Relaxed structures from a DFT study of SiC (P63mc); 4H polytype, in shear on (0001) along [2-1-10]

They can include metastable forms, forms that only their symmetry keeps from distorting, and reference structures, such as a clean host or a free molecule. Many lattices were held, and may come from another functional.

The crystal (SiC), relaxed in r2SCAN with its shear strain held at 1.4% and its other strains free:
{"group": "Cc", "cell": {"a": 3.076, "b": 5.329, "c": 10.075, "beta": 90.8}, "sites": [["C", "4a", 0.0005, 0, 0.8127], ["C", "4a", 0.0007, 0.3333, 0.0621], ["Si", "4a", 0.4994, 0.5, 0.0001], ["Si", "4a", 0.4994, 0.1667, 0.7501]]}

The crystal (SiC), relaxed in r2SCAN with its shear strain held at 3.5% and its other strains free:
{"group": "Cc", "cell": {"a": 3.075, "b": 5.331, "c": 10.082, "beta": 92.0}, "sites": [["C", "4a", 0.0012, 0.0002, 0.8127], ["C", "4a", 0.0017, 0.3325, 0.0621], ["Si", "4a", 0.4986, 0.4994, 0.0001], ["Si", "4a", 0.4986, 0.1671, 0.7501]]}

The crystal (SiC), relaxed in r2SCAN with its shear strain held at 7% and its other strains free:
{"group": "Cc", "cell": {"a": 3.069, "b": 5.336, "c": 10.108, "beta": 94.0}, "sites": [["C", "4a", 0.0025, 0.0007, 0.8129], ["C", "4a", 0.0033, 0.3304, 0.0622], ["Si", "4a", 0.497, 0.4981, 0], ["Si", "4a", 0.4972, 0.1684, 0.7499]]}

The crystal (SiC), relaxed in r2SCAN with its shear strain held at 10.5% and its other strains free:
{"group": "Cc", "cell": {"a": 3.059, "b": 5.344, "c": 10.15, "beta": 95.98}, "sites": [["C", "4a", 0.4953, 0.1733, 0.4376], ["C", "4a", 0.4959, 0.4986, 0.687], ["Si", "4a", 0.0039, 0.3296, 0.7503], ["Si", "4a", 0.0048, 0.0044, 0.5002]]}

The crystal (SiC), relaxed in r2SCAN with its shear strain held at 14% and its other strains free:
{"group": "Cc", "cell": {"a": 3.047, "b": 5.354, "c": 10.205, "beta": 97.94}, "sites": [["C", "4a", 0.0057, 0.0026, 0.8132], ["C", "4a", 0.0062, 0.3222, 0.0628], ["Si", "4a", 0.4933, 0.4928, 0.9995], ["Si", "4a", 0.4948, 0.1731, 0.7495]]}

The crystal (SiC), relaxed in r2SCAN with its shear strain held at 17.5% and its other strains free:
{"group": "Cc", "cell": {"a": 3.033, "b": 5.366, "c": 10.199, "beta": 97.15}, "sites": [["C", "4a", 0.1944, 0.4333, 0.9369], ["C", "4a", 0.4442, 0.2539, 0.6865], ["Si", "4a", 0.2419, 0.2391, 0.5008], ["Si", "4a", 0.4945, 0.0736, 0.2508]]}

The crystal (SiC), relaxed in r2SCAN with its shear strain held at 21% and its other strains free:
{"group": "Cc", "cell": {"a": 3.016, "b": 5.379, "c": 10.173, "beta": 95.08}, "sites": [["C", "4a", 0.1952, 0.4398, 0.9364], ["C", "4a", 0.4462, 0.2558, 0.6861], ["Si", "4a", 0.2398, 0.2349, 0.5013], ["Si", "4a", 0.4939, 0.0695, 0.2511]]}

The crystal (SiC), relaxed in r2SCAN with its shear strain held at 24.5% and its other strains free:
{"group": "Cc", "cell": {"a": 3.0, "b": 5.391, "c": 10.153, "beta": 93.0}, "sites": [["C", "4a", 0.1954, 0.4461, 0.9361], ["C", "4a", 0.4492, 0.2568, 0.6857], ["Si", "4a", 0.2365, 0.2308, 0.5018], ["Si", "4a", 0.4939, 0.0664, 0.2515]]}

The crystal (SiC), relaxed in r2SCAN with its shear strain held at 28% and its other strains free:
{"group": "Cc", "cell": {"a": 2.982, "b": 5.401, "c": 10.144, "beta": 90.91}, "sites": [["C", "4a", 0.1964, 0.4526, 0.9356], ["C", "4a", 0.4521, 0.2591, 0.6851], ["Si", "4a", 0.2334, 0.2266, 0.5023], ["Si", "4a", 0.493, 0.0618, 0.2519]]}

The crystal (SiC), relaxed in r2SCAN with its shear strain held at 34.12% and its other strains free:
{"group": "Cc", "cell": {"a": 2.947, "b": 5.417, "c": 10.145, "beta": 92.77}, "sites": [["C", "4a", 0.1958, 0.0367, 0.0653], ["C", "4a", 0.4628, 0.237, 0.316], ["Si", "4a", 0.2227, 0.2803, 0.4964], ["Si", "4a", 0.4937, 0.4456, 0.7473]]}

The crystal (SiC), relaxed in r2SCAN with its shear strain held at 33.25% and its other strains free:
{"group": "Cc", "cell": {"a": 2.951, "b": 5.415, "c": 10.142, "beta": 92.25}, "sites": [["C", "4a", 0.1953, 0.0382, 0.0651], ["C", "4a", 0.4619, 0.2373, 0.3159], ["Si", "4a", 0.2236, 0.2794, 0.4965], ["Si", "4a", 0.4942, 0.4448, 0.7474]]}

The crystal (SiC), relaxed in r2SCAN with its shear strain held at 31.5% and its other strains free:
{"group": "Cc", "cell": {"a": 2.961, "b": 5.411, "c": 10.142, "beta": 91.2}, "sites": [["C", "4a", 0.1962, 0.041, 0.0649], ["C", "4a", 0.4575, 0.2386, 0.3155], ["Si", "4a", 0.2281, 0.2775, 0.4969], ["Si", "4a", 0.4932, 0.4425, 0.7476]]}

The crystal (SiC), relaxed in PBEsol with its shear strain held at 1.4% and its other strains free:
{"group": "Cc", "cell": {"a": 3.079, "b": 5.334, "c": 10.083, "beta": 90.8}, "sites": [["C", "4a", 0.4992, 0.1667, 0.4379], ["C", "4a", 0.4995, 0.5, 0.6873], ["Si", "4a", 0.0006, 0, 0.4999], ["Si", "4a", 0.0007, 0.3333, 0.7499]]}

The crystal (SiC), relaxed in PBEsol with its shear strain held at 3.5% and its other strains free:
{"group": "Cc", "cell": {"a": 3.077, "b": 5.337, "c": 10.089, "beta": 92.0}, "sites": [["C", "4a", 0.4981, 0.1675, 0.4379], ["C", "4a", 0.4986, 0.4998, 0.6873], ["Si", "4a", 0.0016, 0.0005, 0.4999], ["Si", "4a", 0.0017, 0.3329, 0.7499]]}

The crystal (SiC), relaxed in PBEsol with its shear strain held at 7% and its other strains free:
{"group": "Cc", "cell": {"a": 3.071, "b": 5.341, "c": 10.116, "beta": 94.0}, "sites": [["C", "4a", 0.4962, 0.1697, 0.4377], ["C", "4a", 0.4972, 0.4993, 0.6872], ["Si", "4a", 0.0033, 0.3316, 0.7501], ["Si", "4a", 0.0033, 0.002, 0.5]]}

The crystal (SiC), relaxed in PBEsol with its shear strain held at 10.5% and its other strains free:
{"group": "Cc", "cell": {"a": 3.061, "b": 5.35, "c": 10.156, "beta": 95.98}, "sites": [["C", "4a", 0.0045, 0.0017, 0.8131], ["C", "4a", 0.0055, 0.3265, 0.0625], ["Si", "4a", 0.4947, 0.4955, 0.9998], ["Si", "4a", 0.4952, 0.1707, 0.7497]]}

The crystal (SiC), relaxed in PBEsol with its shear strain held at 14% and its other strains free:
{"group": "Cc", "cell": {"a": 3.048, "b": 5.359, "c": 10.212, "beta": 97.94}, "sites": [["C", "4a", 0.0064, 0.0028, 0.8133], ["C", "4a", 0.0072, 0.3217, 0.0629], ["Si", "4a", 0.4926, 0.4923, 0.9994], ["Si", "4a", 0.4937, 0.1733, 0.7494]]}

The crystal (SiC), relaxed in PBEsol with its shear strain held at 17.5% and its other strains free:
{"group": "Cc", "cell": {"a": 3.033, "b": 5.371, "c": 10.2, "beta": 97.15}, "sites": [["C", "4a", 0.1956, 0.4338, 0.9368], ["C", "4a", 0.4452, 0.2547, 0.6864], ["Si", "4a", 0.241, 0.2386, 0.501], ["Si", "4a", 0.4933, 0.0731, 0.2509]]}

The crystal (SiC), relaxed in PBEsol with its shear strain held at 21% and its other strains free:
{"group": "Cc", "cell": {"a": 3.015, "b": 5.384, "c": 10.169, "beta": 95.07}, "sites": [["C", "4a", 0.1964, 0.4406, 0.9363], ["C", "4a", 0.4477, 0.2562, 0.6859], ["Si", "4a", 0.2383, 0.234, 0.5015], ["Si", "4a", 0.4926, 0.0694, 0.2513]]}

The crystal (SiC), relaxed in PBEsol with its shear strain held at 24.5% and its other strains free:
{"group": "Cc", "cell": {"a": 2.996, "b": 5.396, "c": 10.145, "beta": 92.97}, "sites": [["C", "4a", 0.1966, 0.4475, 0.9358], ["C", "4a", 0.4514, 0.2583, 0.6854], ["Si", "4a", 0.2344, 0.2295, 0.502], ["Si", "4a", 0.4926, 0.0651, 0.2517]]}

The crystal (SiC), relaxed in PBEsol with its shear strain held at 28% and its other strains free:
{"group": "Cc", "cell": {"a": 2.976, "b": 5.406, "c": 10.129, "beta": 90.87}, "sites": [["C", "4a", 0.1975, 0.4545, 0.9353], ["C", "4a", 0.4551, 0.2602, 0.6847], ["Si", "4a", 0.2306, 0.2247, 0.5028], ["Si", "4a", 0.4918, 0.061, 0.2522]]}

The crystal (SiC), relaxed in PBEsol with its shear strain held at 32.37% and its other strains free:
{"group": "Cc", "cell": {"a": 2.948, "b": 5.412, "c": 10.114, "beta": 91.79}, "sites": [["C", "4a", 0.1969, 0.0379, 0.0654], ["C", "4a", 0.4652, 0.2363, 0.3165], ["Si", "4a", 0.2203, 0.2805, 0.496], ["Si", "4a", 0.4926, 0.4446, 0.7471]]}

The crystal (SiC), relaxed in PBEsol with its shear strain held at 29.88% and its other strains free:
{"group": "Cc", "cell": {"a": 2.965, "b": 5.408, "c": 10.119, "beta": 90.27}, "sites": [["C", "4a", 0.0406, 0.2381, 0.6842], ["C", "4a", 0.3026, 0.0423, 0.935], ["Si", "4a", 0.008, 0.4416, 0.2525], ["Si", "4a", 0.2738, 0.2775, 0.5033]]}

The crystal (SiC), relaxed in PBEsol with its shear strain held at 31.5% and its other strains free:
{"group": "Cc", "cell": {"a": 2.955, "b": 5.411, "c": 10.114, "beta": 91.25}, "sites": [["C", "4a", 0.196, 0.0395, 0.0652], ["C", "4a", 0.4642, 0.2364, 0.3163], ["Si", "4a", 0.2215, 0.2794, 0.4962], ["Si", "4a", 0.4933, 0.4441, 0.7473]]}

The crystal (SiC), relaxed in RPBE with its shear strain held at 1.4% and its other strains free:
{"group": "Cc", "cell": {"a": 3.107, "b": 5.383, "c": 10.174, "beta": 90.8}, "sites": [["C", "4a", 0.0005, 0, 0.8127], ["C", "4a", 0.0007, 0.3333, 0.0621], ["Si", "4a", 0.4994, 0.1667, 0.7501], ["Si", "4a", 0.4994, 0.5, 0.0002]]}

The crystal (SiC), relaxed in RPBE with its shear strain held at 3.5% and its other strains free:
{"group": "Cc", "cell": {"a": 3.105, "b": 5.385, "c": 10.18, "beta": 92.0}, "sites": [["C", "4a", 0.4983, 0.1675, 0.4379], ["C", "4a", 0.4988, 0.4998, 0.6873], ["Si", "4a", 0.0014, 0.0006, 0.4999], ["Si", "4a", 0.0015, 0.3329, 0.7499]]}

The crystal (SiC), relaxed in RPBE with its shear strain held at 7% and its other strains free:
{"group": "Cc", "cell": {"a": 3.099, "b": 5.389, "c": 10.208, "beta": 94.0}, "sites": [["C", "4a", 0.0025, 0.0006, 0.8128], ["C", "4a", 0.0034, 0.3304, 0.0623], ["Si", "4a", 0.497, 0.4981, 0], ["Si", "4a", 0.4971, 0.1683, 0.7499]]}

The crystal (SiC), relaxed in RPBE with its shear strain held at 10.5% and its other strains free:
{"group": "Cc", "cell": {"a": 3.089, "b": 5.398, "c": 10.249, "beta": 95.98}, "sites": [["C", "4a", 0.004, 0.0015, 0.813], ["C", "4a", 0.005, 0.3268, 0.0625], ["Si", "4a", 0.4952, 0.4958, 0.9998], ["Si", "4a", 0.4958, 0.1705, 0.7497]]}

The crystal (SiC), relaxed in RPBE with its shear strain held at 14% and its other strains free:
{"group": "Cc", "cell": {"a": 3.077, "b": 5.406, "c": 10.308, "beta": 97.94}, "sites": [["C", "4a", 0.4933, 0.1778, 0.4372], ["C", "4a", 0.4946, 0.4974, 0.6868], ["Si", "4a", 0.0057, 0.327, 0.7505], ["Si", "4a", 0.0065, 0.0073, 0.5005]]}

The crystal (SiC), relaxed in RPBE with its shear strain held at 17.5% and its other strains free:
{"group": "Cc", "cell": {"a": 3.063, "b": 5.418, "c": 10.298, "beta": 97.16}, "sites": [["C", "4a", 0.1951, 0.4331, 0.9369], ["C", "4a", 0.444, 0.2541, 0.6865], ["Si", "4a", 0.242, 0.2392, 0.5008], ["Si", "4a", 0.4939, 0.0735, 0.2508]]}

The crystal (SiC), relaxed in RPBE with its shear strain held at 21% and its other strains free:
{"group": "Cc", "cell": {"a": 3.045, "b": 5.431, "c": 10.27, "beta": 95.08}, "sites": [["C", "4a", 0.196, 0.4397, 0.9365], ["C", "4a", 0.446, 0.2554, 0.6861], ["Si", "4a", 0.2398, 0.2349, 0.5013], ["Si", "4a", 0.4932, 0.07, 0.2512]]}

The crystal (SiC), relaxed in RPBE with its shear strain held at 24.5% and its other strains free:
{"group": "Cc", "cell": {"a": 3.028, "b": 5.443, "c": 10.251, "beta": 92.99}, "sites": [["C", "4a", 0.1963, 0.4464, 0.936], ["C", "4a", 0.4492, 0.2573, 0.6857], ["Si", "4a", 0.2363, 0.2305, 0.5018], ["Si", "4a", 0.4932, 0.0659, 0.2516]]}

The crystal (SiC), relaxed in RPBE with its shear strain held at 28% and its other strains free:
{"group": "Cc", "cell": {"a": 3.008, "b": 5.454, "c": 10.239, "beta": 90.9}, "sites": [["C", "4a", 0.1974, 0.4533, 0.9356], ["C", "4a", 0.4521, 0.2586, 0.6851], ["Si", "4a", 0.2333, 0.226, 0.5024], ["Si", "4a", 0.4922, 0.0623, 0.252]]}

The crystal (SiC), relaxed in RPBE with its shear strain held at 33.25% and its other strains free:
{"group": "Cc", "cell": {"a": 2.976, "b": 5.464, "c": 10.232, "beta": 92.28}, "sites": [["C", "4a", 0.1985, 0.0375, 0.0653], ["C", "4a", 0.4613, 0.238, 0.316], ["Si", "4a", 0.2238, 0.2804, 0.4964], ["Si", "4a", 0.4915, 0.4439, 0.7472]]}

The crystal (SiC), relaxed in RPBE with its shear strain held at 31.5% and its other strains free:
{"group": "Cc", "cell": {"a": 2.987, "b": 5.461, "c": 10.231, "beta": 91.22}, "sites": [["C", "4a", 0.1981, 0.0406, 0.065], ["C", "4a", 0.4579, 0.2391, 0.3156], ["Si", "4a", 0.2272, 0.2782, 0.4968], ["Si", "4a", 0.4918, 0.4421, 0.7475]]}
